Relaxed surfaces of VMoC (P3m1)

Miller indices refer to the conventional cell with roughly a = 3.0 Å, c = 4.6 Å. A slab's termination, or an adsorbate's site, needn't be the most stable one. Unless it was free, the lattice is the bulk crystal's, which may come from another functional.

A (11-20) slab (20 C, 20 Mo and 20 V atoms), relaxed in r2SCAN:
60
Lattice="6.8757 0 0 0.8232 6.8262 0 0 0 29.4313" pbc="T T F"
C 0.562 1.949 7.364
V 0.123 0.023 7.499
Mo 0.959 3.951 7.475
C 5.501 0.206 8.687
C 2.514 3.697 8.676
V 1.92 1.735 8.872
Mo 6.003 2.24 8.876
V 5.998 5.054 8.903
Mo 2.766 5.781 8.913
Mo 4.08 0.554 10.173
V 3.847 3.43 10.176
C 4.428 5.345 10.195
C 0.569 1.936 10.296
Mo 1.007 4.009 10.292
V 0.869 6.801 10.297
C 5.506 0.229 11.746
C 2.518 3.639 11.743
V 5.768 5.117 11.745
Mo 2.973 5.697 11.744
V 1.926 1.708 11.761
Mo 5.987 2.284 11.766
Mo 4.059 0.581 13.21
C 0.573 1.932 13.236
V 3.855 3.406 13.217
Mo 1.048 3.996 13.232
C 4.426 5.345 13.239
V 7.689 6.819 13.232
C 5.512 0.233 14.716
V 1.921 1.712 14.716
Mo 5.993 2.28 14.716
C 2.509 3.638 14.716
V 5.772 5.124 14.716
Mo 2.967 5.695 14.716
Mo 4.059 0.581 16.221
C 0.573 1.932 16.196
V 3.855 3.406 16.214
Mo 1.048 3.996 16.2
C 4.426 5.345 16.193
V 7.689 6.819 16.199
C 5.506 0.229 17.685
V 1.926 1.708 17.67
Mo 5.987 2.284 17.666
C 2.518 3.639 17.688
V 5.768 5.117 17.686
Mo 2.973 5.697 17.687
C 0.569 1.936 19.136
Mo 1.007 4.009 19.139
V 0.869 6.801 19.134
C 4.428 5.345 19.237
Mo 4.08 0.554 19.258
V 3.847 3.43 19.255
V 5.998 5.054 20.528
Mo 2.766 5.781 20.518
V 1.92 1.735 20.559
Mo 6.003 2.24 20.555
C 5.501 0.206 20.744
C 2.514 3.697 20.755
V 0.123 0.023 21.933
Mo 0.959 3.951 21.957
C 0.562 1.949 22.067

A (11-20) slab with Mo2 beyond the crystal's formula (14 C, 16 Mo and 14 V atoms), relaxed in r2SCAN:
44
Lattice="5.1446 0 0 0 9.123 0 0 0 24.9759" pbc="T T F"
C 1.729 1.138 7.237
Mo 3.217 2.383 7.468
Mo 3.275 6.933 7.607
V 0.173 9.015 7.551
C 4.35 5.547 8.604
C 4.286 1.112 8.729
V 2.598 0.002 8.752
Mo 0.798 6.905 8.796
Mo 0.894 2.258 8.851
V 2.631 4.456 8.894
V 5.14 4.573 10.176
Mo 3.421 6.851 10.225
C 1.723 1.068 10.276
Mo 3.454 2.335 10.273
C 1.702 5.622 10.254
V 5.134 9.121 10.281
C 4.297 5.63 11.736
Mo 0.861 6.863 11.728
V 2.577 9.111 11.731
C 4.29 1.062 11.757
Mo 0.858 2.292 11.767
V 2.588 4.564 11.767
C 1.717 1.062 13.219
Mo 3.43 2.292 13.209
V 0.016 4.564 13.209
C 1.724 5.63 13.24
Mo 3.433 6.863 13.248
V 0.005 9.111 13.245
C 4.295 1.068 14.7
Mo 0.882 2.335 14.703
C 4.274 5.622 14.722
V 2.561 9.121 14.695
V 2.567 4.573 14.799
Mo 0.848 6.851 14.751
Mo 3.466 2.258 16.125
V 0.059 4.456 16.082
V 0.026 0.002 16.224
C 1.714 1.112 16.247
Mo 3.37 6.905 16.18
C 1.777 5.547 16.372
Mo 0.703 6.933 17.369
V 2.745 9.015 17.425
Mo 0.644 2.383 17.508
C 4.301 1.138 17.739

A (11-20) slab (10 C, 10 Mo and 10 V atoms), relaxed in r2SCAN:
30
Lattice="4.5615 0 0 0 5.1446 0 0 0 27.9462" pbc="T T F"
C 3.5 1.721 7.23
V 0.076 0.166 7.493
Mo 2.198 3.275 7.49
Mo 2.246 0.845 8.732
V 0.035 2.589 8.73
C 3.495 4.291 8.735
C 3.498 1.715 10.267
Mo 2.276 3.429 10.258
V 4.551 5.141 10.268
Mo 2.259 0.855 11.735
V 0.004 2.567 11.741
C 3.495 4.282 11.757
C 3.492 1.712 13.224
Mo 2.264 3.43 13.237
V 4.555 5.139 13.236
Mo 2.264 0.857 14.709
V 4.555 2.567 14.71
C 3.492 4.285 14.722
C 3.495 1.709 16.189
Mo 2.259 3.427 16.211
V 0.004 5.14 16.205
Mo 2.276 0.857 17.688
V 4.551 2.568 17.678
C 3.498 4.287 17.679
V 0.035 0.016 19.216
C 3.495 1.719 19.211
Mo 2.246 3.417 19.214
Mo 2.198 0.702 20.456
V 0.076 2.738 20.453
C 3.5 4.293 20.716
